Relaxed point defects in Sb8Se9S3 (P-1)

Each is one defect in a periodic cell, named by the atoms that it adds and removes. Nearby atoms may have rearranged, and its site needn't be the most stable one. Unless it was free, the lattice is the bulk crystal's, which may come from another functional.

One interstitial S atom (S13Sb32Se36), loosely relaxed in r2SCAN+rVV10:
81
Lattice="3.9864 -0.0752 11.9269 7.8904 11.5431 -0.0121 -7.9058 11.5371 0.0012" pbc="T T T"
Sb -4.755 9.525 0.212
Sb -0.647 20.942 0.194
Sb -0.969 9.501 0.347
Sb 2.836 9.568 0.444
Se -0.913 4.147 0.527
S 3.029 4.429 0.549
S 2.988 15.901 0.503
Se -0.943 15.79 0.642
S -6.668 10.71 1.238
Se 5.965 11.541 1.24
S 0.88 10.762 1.44
Se -2.913 10.899 1.557
Sb -2.962 17.636 1.647
Sb -2.946 6.057 1.655
Sb 1.031 6.109 1.731
Sb 1.086 17.707 1.713
S 4.215 10.698 2.203
Se 3.072 19.491 2.414
Se -0.951 19.576 2.412
Se -1.004 7.908 2.463
Se 2.887 7.874 2.546
Se 0.826 2.095 3.444
Se -3.039 13.71 3.483
Se 0.857 13.714 3.476
Se 4.804 13.748 3.57
Sb -5.021 11.869 4.232
Sb -1.133 11.859 4.297
Se -1.108 5.099 4.434
Se 2.845 5.062 4.431
Sb 6.747 11.903 4.379
Sb 2.847 12.031 4.448
Se -1.114 16.696 4.404
Se 2.842 16.628 4.486
Se 0.867 9.929 5.375
S -3.089 10.142 5.422
Se 0.88 21.527 5.383
Sb 0.858 3.701 5.588
S 4.779 10.137 5.586
Sb -3.073 15.323 5.627
Sb 0.828 15.295 5.622
Sb 4.811 15.316 5.731
Sb -1.083 7.701 6.273
Sb 6.788 7.759 6.326
Sb 2.884 19.29 6.347
Sb 2.894 7.856 6.355
S -1.08 12.848 6.546
Se 2.849 1.457 6.574
S 6.809 12.902 6.635
Se 2.831 13.135 6.815
Se 0.901 6.389 7.442
Se 4.834 6.35 7.505
Se 0.88 17.936 7.482
Se 4.83 17.886 7.545
Sb -3.092 11.144 7.678
Sb 0.766 11.077 7.727
Sb 8.713 11.123 7.734
Sb 4.809 11.141 7.817
Se -1.158 9.244 8.457
Se 6.796 9.271 8.513
Se 2.859 20.859 8.489
Se 2.836 9.297 8.566
Se 1.067 3.473 9.203
Se 5.151 3.501 9.372
Se 1.072 14.982 9.437
Se 5.035 14.945 9.454
Sb 3.104 5.255 10.116
Sb 7.119 5.373 10.22
Sb 3.055 16.748 10.169
Sb 7.093 16.813 10.16
S 3.13 0.779 10.31
Se -0.817 12.044 10.336
Se 6.992 11.986 10.519
S 3.041 12.164 10.575
S 1.122 6.926 11.304
Se 4.995 7.14 11.289
S 1.096 18.582 11.343
Se 5.084 18.674 11.254
Sb 9.043 13.576 11.417
Sb 5.03 1.929 11.465
Sb 1.11 13.406 11.614
Sb 4.993 13.427 11.619

One interstitial S atom (S13Sb32Se36, charge +2), loosely relaxed in r2SCAN+rVV10:
81
Lattice="3.9864 -0.0752 11.9269 7.8904 11.5431 -0.0121 -7.9058 11.5371 0.0012" pbc="T T T"
Sb -0.815 9.245 0.284
Sb -5.13 9.554 0.257
Sb 2.985 9.586 0.263
Sb -1.029 21.144 0.291
S 2.997 4.402 0.437
S 2.958 15.958 0.546
Se -0.96 4.225 0.615
Se -0.951 15.825 0.569
S 1.011 10.758 1.252
S 0.905 22.352 1.363
Se 4.926 10.954 1.531
Sb -3.048 6.023 1.637
Sb -3.024 17.688 1.614
Sb 1.059 6.158 1.744
S -2.128 12.35 1.699
Sb 0.936 17.728 1.666
Se -3.151 10.35 1.965
Se -1.04 19.529 2.404
Se 2.965 19.537 2.445
Se -0.911 7.888 2.499
Se 2.99 8.011 2.458
Se 1.023 2.134 3.448
Se -2.961 13.628 3.356
Se 0.944 13.687 3.464
Se 4.962 13.771 3.46
Sb 6.853 11.908 4.237
Sb 2.991 11.971 4.222
Sb -4.941 11.856 4.258
Se 3.05 5.037 4.425
Se -0.925 5.117 4.424
Se -1.016 16.673 4.361
Se 2.987 16.653 4.411
Sb -0.924 11.857 4.508
Se 1.038 10.012 5.435
S 4.94 10.189 5.422
Se 0.987 21.52 5.355
S -2.939 10.131 5.549
Sb 1.018 3.7 5.609
Sb 0.996 15.327 5.582
Sb 4.962 15.334 5.634
Sb -2.891 15.784 5.959
Sb 7.004 7.902 6.207
Sb -0.968 7.727 6.336
Sb 2.953 7.86 6.331
Sb 3.055 19.368 6.307
S 6.946 12.904 6.488
Se 3.033 1.465 6.576
Se 2.953 13.059 6.585
S -0.92 12.875 6.727
Se 1.009 17.999 7.371
Se 1.043 6.392 7.477
Se 4.981 6.423 7.522
Se 4.954 17.9 7.521
Sb 4.983 11.209 7.664
Sb 8.904 11.165 7.699
Sb 0.956 11.145 7.813
Sb -2.926 11.152 7.791
Se 6.901 9.306 8.422
Se -0.97 9.272 8.517
Se 3.044 9.321 8.503
Se 2.955 20.868 8.498
Se 1.041 15.139 9.098
Se 1.033 3.415 9.402
Se 5.029 3.452 9.421
Se 5.028 14.994 9.434
Sb 7.094 5.358 10.137
Sb 3.082 16.861 10.109
Sb 2.965 5.209 10.158
Sb 7.02 16.825 10.19
Se 6.969 12.063 10.35
S 2.951 12.231 10.445
Se -0.873 12.045 10.512
S 10.887 12.198 10.52
Se 4.974 18.745 11.231
Se 4.951 7.247 11.31
Sb 1.065 13.71 11.322
S 1.043 18.577 11.269
S 1.07 7.018 11.352
Sb 4.944 1.937 11.574
Sb 4.907 13.352 11.555
Sb 8.942 13.408 11.603

One interstitial S atom (S13Sb32Se36, charge +4), loosely relaxed in r2SCAN+rVV10:
81
Lattice="3.9864 -0.0752 11.9269 7.8904 11.5431 -0.0121 -7.9058 11.5371 0.0012" pbc="T T T"
Sb -5.182 9.424 0.227
Sb -1.076 21.183 0.244
Sb -0.789 9.346 0.272
Sb 2.96 9.609 0.272
S -4.731 15.634 0.403
Se -1.068 15.702 0.511
S 2.918 15.953 0.544
Se -0.956 4.226 0.641
S 0.988 10.787 1.314
S 0.906 22.314 1.309
Se 4.9 10.955 1.548
Sb -3.073 5.934 1.62
S -2.26 12.676 1.612
Sb -3.01 17.791 1.698
Sb 0.967 17.825 1.715
Sb 0.979 6.249 1.818
Se -2.972 10.579 1.758
Se -1.064 19.578 2.427
Se -0.975 7.925 2.493
Se 2.973 8.057 2.506
Se 2.929 19.522 2.48
Se -3.087 13.776 3.296
Se 0.955 13.641 3.417
Se 4.99 13.772 3.442
Se 1.019 2.129 3.461
Sb -4.989 11.862 4.231
Sb 6.862 11.887 4.246
Sb 3.041 11.975 4.192
Se -0.903 5.114 4.428
Se -0.998 16.671 4.375
Se 2.982 16.653 4.426
Se 3.081 5.027 4.465
Sb -0.902 11.722 4.497
Se 1.001 21.526 5.341
Se 1.04 10.004 5.4
S 4.951 10.172 5.415
S -2.901 10.075 5.535
Sb 1.005 15.236 5.504
Sb 1.031 3.72 5.632
Sb 4.969 15.31 5.627
Sb -2.85 15.786 6.002
Sb 7.017 7.884 6.239
Sb 3.049 19.315 6.337
Sb -0.969 7.712 6.355
Sb 2.973 7.818 6.362
S 6.942 12.9 6.491
Se 3.054 1.446 6.551
S -0.924 12.842 6.641
Se 2.971 13.061 6.555
Se 1.051 6.361 7.489
Se 4.956 17.882 7.535
Se 1.009 17.99 7.452
Se 5.011 6.431 7.563
Sb 5.019 11.237 7.637
Sb 8.925 11.161 7.697
Sb -2.923 11.138 7.758
Sb 0.983 11.128 7.793
Se 6.909 9.328 8.427
Se -0.944 9.281 8.529
Se 3.043 9.34 8.49
Se 2.974 20.878 8.495
Se 1.071 15.157 9.062
Se 1.023 3.404 9.426
Se 4.999 3.42 9.43
Se 5.01 14.988 9.426
Sb 3.063 16.826 10.08
Sb 2.967 5.198 10.166
Sb 7.063 5.333 10.208
Sb 7.059 16.819 10.176
Se 6.955 12.057 10.366
S 2.913 12.234 10.531
S 10.866 12.175 10.544
Se -0.8 12.093 10.572
Se 4.963 18.797 11.247
Se 5.003 7.167 11.322
Sb 1.048 13.805 11.262
S 0.996 18.557 11.303
S 1.048 6.967 11.352
Sb 4.927 1.947 11.604
Sb 4.916 13.396 11.562
Sb 8.926 13.386 11.632

One interstitial S atom (S13Sb32Se36, charge +1, atomic moments summing to 0.7 μB), loosely relaxed in r2SCAN+rVV10:
81
Lattice="3.9864 -0.0752 11.9269 7.8904 11.5431 -0.0121 -7.9058 11.5371 0.0012" pbc="T T T"
Sb -0.675 9.605 0.229
Sb 3.115 9.566 0.182
Sb -1.015 21.11 0.311
Sb -5.153 9.522 0.367
S 2.957 4.384 0.494
Se -0.958 15.721 0.523
S 3.001 15.976 0.522
Se -0.95 4.286 0.61
S 1.24 10.804 1.245
S -1.968 11.545 1.358
S 0.858 22.312 1.424
Se 4.964 10.947 1.525
Sb -3.015 6.108 1.61
Sb -3.029 17.62 1.623
Sb 1.028 6.282 1.689
Sb 0.899 17.64 1.679
Se -3.544 10.335 2.314
Se 3.051 8.013 2.401
Se -0.963 8.085 2.383
Se -1.054 19.467 2.404
Se 2.808 19.402 2.503
Se 0.948 13.687 3.429
Se 1.026 2.172 3.475
Se 4.983 13.746 3.45
Se -2.957 13.801 3.567
Sb 3.008 11.918 4.215
Sb 6.898 11.882 4.258
Se -0.979 5.175 4.354
Sb -1.011 11.967 4.388
Sb -4.877 12.071 4.443
Se 2.966 16.633 4.411
Se -1 16.672 4.411
Se 2.969 5.138 4.46
Se 1.045 21.58 5.332
Se 1.001 10.036 5.384
S 4.941 10.184 5.391
Sb 0.959 3.822 5.604
S -3.011 10.233 5.587
Sb 0.98 15.279 5.58
Sb 4.955 15.347 5.595
Sb -2.971 15.395 5.74
Sb 6.936 7.723 6.245
Sb -0.994 7.786 6.308
Sb 2.992 7.82 6.315
Sb 3.009 19.382 6.351
S 6.939 12.881 6.505
S -0.96 12.965 6.641
Se 2.963 13.041 6.562
Se 2.968 1.629 6.792
Se 1.009 17.952 7.446
Se 1.001 6.437 7.465
Se 4.964 6.398 7.508
Se 4.953 17.917 7.501
Sb 4.962 11.198 7.642
Sb 8.814 11.139 7.715
Sb 0.949 11.156 7.741
Sb -2.946 11.208 7.837
Se 6.888 9.292 8.406
Se -0.996 9.302 8.499
Se 2.993 9.358 8.471
Se 2.96 20.89 8.525
Se 1.022 14.995 9.26
Se 5.027 3.44 9.448
Se 1.068 3.472 9.412
Se 5.092 15.047 9.362
Sb 3.012 5.255 10.149
Sb 3.037 16.794 10.089
Sb 7.05 5.327 10.183
Sb 7.062 16.936 10.202
Se 7.063 12.086 10.304
S 3.096 12.284 10.346
S 3.043 0.653 10.561
Se -0.889 11.983 10.582
Se 5.037 7.243 11.227
Se 4.944 18.687 11.245
S 1.063 7.067 11.313
S 1.073 18.498 11.278
Sb 1.15 13.537 11.462
Sb 5.021 13.47 11.462
Sb 4.981 1.942 11.611
Sb 8.998 13.451 11.581

One interstitial S atom (S13Sb32Se36, charge +3, atomic moments summing to 0.7 μB), loosely relaxed in r2SCAN+rVV10:
81
Lattice="3.9864 -0.0752 11.9269 7.8904 11.5431 -0.0121 -7.9058 11.5371 0.0012" pbc="T T T"
Sb -0.79 9.3 0.289
Sb -5.151 9.449 0.255
Sb 2.973 9.587 0.28
Sb -1.046 21.159 0.269
S 3.066 4.279 0.428
Se -0.995 15.787 0.547
S 2.933 15.959 0.548
Se -0.96 4.23 0.627
S 1.001 10.776 1.298
S 0.915 22.327 1.328
Se 4.917 10.952 1.542
Sb -3.061 5.982 1.626
S -2.219 12.556 1.654
Sb -3.013 17.726 1.653
Sb 0.953 17.77 1.695
Sb 1.022 6.193 1.767
Se -3.012 10.488 1.849
Se -1.054 19.549 2.414
Se -0.937 7.893 2.496
Se 2.982 8.024 2.483
Se 2.948 19.526 2.474
Se -3.004 13.684 3.378
Se 0.948 13.658 3.441
Se 4.975 13.776 3.443
Se 1.022 2.128 3.453
Sb -4.975 11.854 4.235
Sb 6.841 11.896 4.247
Sb 3.018 11.979 4.202
Se 3.057 5.036 4.438
Se -0.916 5.111 4.425
Se -1.009 16.675 4.358
Se 2.986 16.653 4.417
Sb -0.924 11.767 4.501
Se 0.987 21.52 5.348
Se 1.043 10.006 5.42
S 4.945 10.183 5.418
S -2.914 10.101 5.538
Sb 0.998 15.28 5.529
Sb 1.023 3.709 5.617
Sb 4.964 15.319 5.631
Sb -2.877 15.798 5.972
Sb 7.006 7.899 6.218
Sb -0.97 7.723 6.344
Sb 2.959 7.847 6.345
Sb 3.049 19.335 6.315
S 6.943 12.903 6.492
Se 3.038 1.446 6.558
Se 2.953 13.064 6.565
S -0.92 12.844 6.675
Se 1.007 18 7.399
Se 1.045 6.379 7.48
Se 4.995 6.423 7.54
Se 4.952 17.89 7.527
Sb 5 11.227 7.65
Sb 8.916 11.158 7.697
Sb -2.928 11.142 7.771
Sb 0.971 11.134 7.803
Se 6.896 9.318 8.426
Se -0.959 9.278 8.524
Se 3.049 9.332 8.5
Se 2.967 20.87 8.492
Se 1.065 15.161 9.062
Se 1.025 3.408 9.417
Se 5.011 3.438 9.425
Se 5.017 14.99 9.437
Sb 3.068 16.834 10.09
Sb 2.967 5.198 10.157
Sb 7.08 5.362 10.18
Sb 7.046 16.824 10.184
Se 6.96 12.064 10.361
Se -0.839 12.076 10.548
S 2.935 12.219 10.512
S 10.878 12.189 10.538
Se 4.973 18.779 11.248
S 1.053 6.993 11.349
Se 4.985 7.205 11.305
Sb 1.054 13.762 11.267
S 1.015 18.572 11.286
Sb 4.936 1.952 11.594
Sb 4.916 13.377 11.567
Sb 8.936 13.392 11.623
